Relaxed surfaces of Zr4C3O (Cmmm)

Miller indices refer to the conventional cell with roughly a = 6.7 Å, b = 9.4 Å, c = 3.3 Å. A slab's termination, or an adsorbate's site, needn't be the most stable one. Unless it was free, the lattice is the bulk crystal's, which may come from another functional.

A (201) slab (12 C, 4 O and 16 Zr atoms), relaxed in RPBE:
32
Lattice="6.66 0 0 0.0195 6.6599 0 0 0 22.1863" pbc="T T F"
C 4.184 0.823 7.526
C 0.836 4.182 7.526
O 0.835 0.832 7.599
C 4.189 4.177 7.596
Zr 2.548 2.541 7.665
Zr 5.828 2.516 7.679
Zr 2.533 5.82 7.679
Zr 5.789 5.772 7.665
O 5.856 5.839 9.797
Zr 4.133 0.878 9.947
C 2.514 2.506 9.883
C 5.839 2.509 9.869
Zr 0.891 4.13 9.947
Zr 4.133 4.121 9.928
C 2.526 5.831 9.869
Zr 0.889 0.887 9.969
Zr 2.468 2.461 12.217
Zr 5.884 2.469 12.239
Zr 2.486 5.877 12.239
C 0.844 0.841 12.304
C 4.179 0.839 12.317
C 0.851 4.176 12.317
Zr 5.904 5.887 12.258
O 4.181 4.169 12.389
Zr 0.809 0.807 14.521
Zr 4.19 0.832 14.507
Zr 0.844 4.187 14.507
Zr 4.248 4.235 14.521
O 2.523 2.515 14.587
C 5.847 5.83 14.59
C 5.833 2.524 14.66
C 2.541 5.826 14.66

A (201) slab with H added as an adsorbate (12 C, 1 H, 4 O and 16 Zr atoms), relaxed in RPBE with the first 16 atoms held:
33
Lattice="6.66 0 0 0.0195 6.6599 0 0 0 22.1863" pbc="T T F"
O 0.835 0.832 6.349
C 4.184 0.823 6.276
C 0.836 4.182 6.276
C 4.189 4.177 6.346
Zr 2.548 2.541 6.415
Zr 5.828 2.516 6.429
Zr 2.533 5.82 6.429
Zr 5.789 5.772 6.415
O 5.856 5.839 8.547
C 2.514 2.506 8.633
C 5.839 2.509 8.619
C 2.526 5.831 8.619
Zr 0.889 0.887 8.719
Zr 4.133 0.878 8.697
Zr 0.891 4.13 8.697
Zr 4.133 4.121 8.678
C 0.845 0.84 11.043
Zr 2.464 2.461 10.963
Zr 5.884 2.469 10.966
Zr 2.484 5.877 10.985
Zr 5.906 5.886 10.996
C 4.175 0.836 11.063
C 0.855 4.175 11.066
O 4.176 4.168 11.115
Zr 0.771 0.826 13.249
Zr 4.217 0.852 13.237
Zr 0.803 4.168 13.246
Zr 4.286 4.183 13.231
C 5.833 5.823 13.342
O 2.514 2.514 13.355
C 5.82 2.521 13.43
C 2.505 5.829 13.514
H 2.982 5.827 14.547

A (201) slab with H added as an adsorbate (12 C, 1 H, 4 O and 16 Zr atoms), relaxed in RPBE with the first 16 atoms held:
33
Lattice="6.66 0 0 0.0195 6.6599 0 0 0 22.1863" pbc="T T F"
O 0.835 0.832 6.349
C 4.184 0.823 6.276
C 0.836 4.182 6.276
C 4.189 4.177 6.346
Zr 2.548 2.541 6.415
Zr 5.828 2.516 6.429
Zr 2.533 5.82 6.429
Zr 5.789 5.772 6.415
O 5.856 5.839 8.547
C 2.514 2.506 8.633
C 5.839 2.509 8.619
C 2.526 5.831 8.619
Zr 0.889 0.887 8.719
Zr 4.133 0.878 8.697
Zr 0.891 4.13 8.697
Zr 4.133 4.121 8.678
Zr 2.489 2.482 10.966
Zr 5.866 2.504 11.01
O 4.191 4.179 11.021
Zr 2.521 5.859 11.01
C 0.844 0.842 11.058
C 4.188 0.84 11.073
C 0.853 4.185 11.073
Zr 5.897 5.88 11.053
Zr 0.83 0.827 13.273
Zr 4.201 0.853 13.274
O 2.546 2.538 13.315
Zr 0.866 4.198 13.274
C 5.859 2.526 13.376
C 5.863 5.846 13.351
C 2.543 5.852 13.376
Zr 4.251 4.238 13.634
H 4.037 4.026 15.503
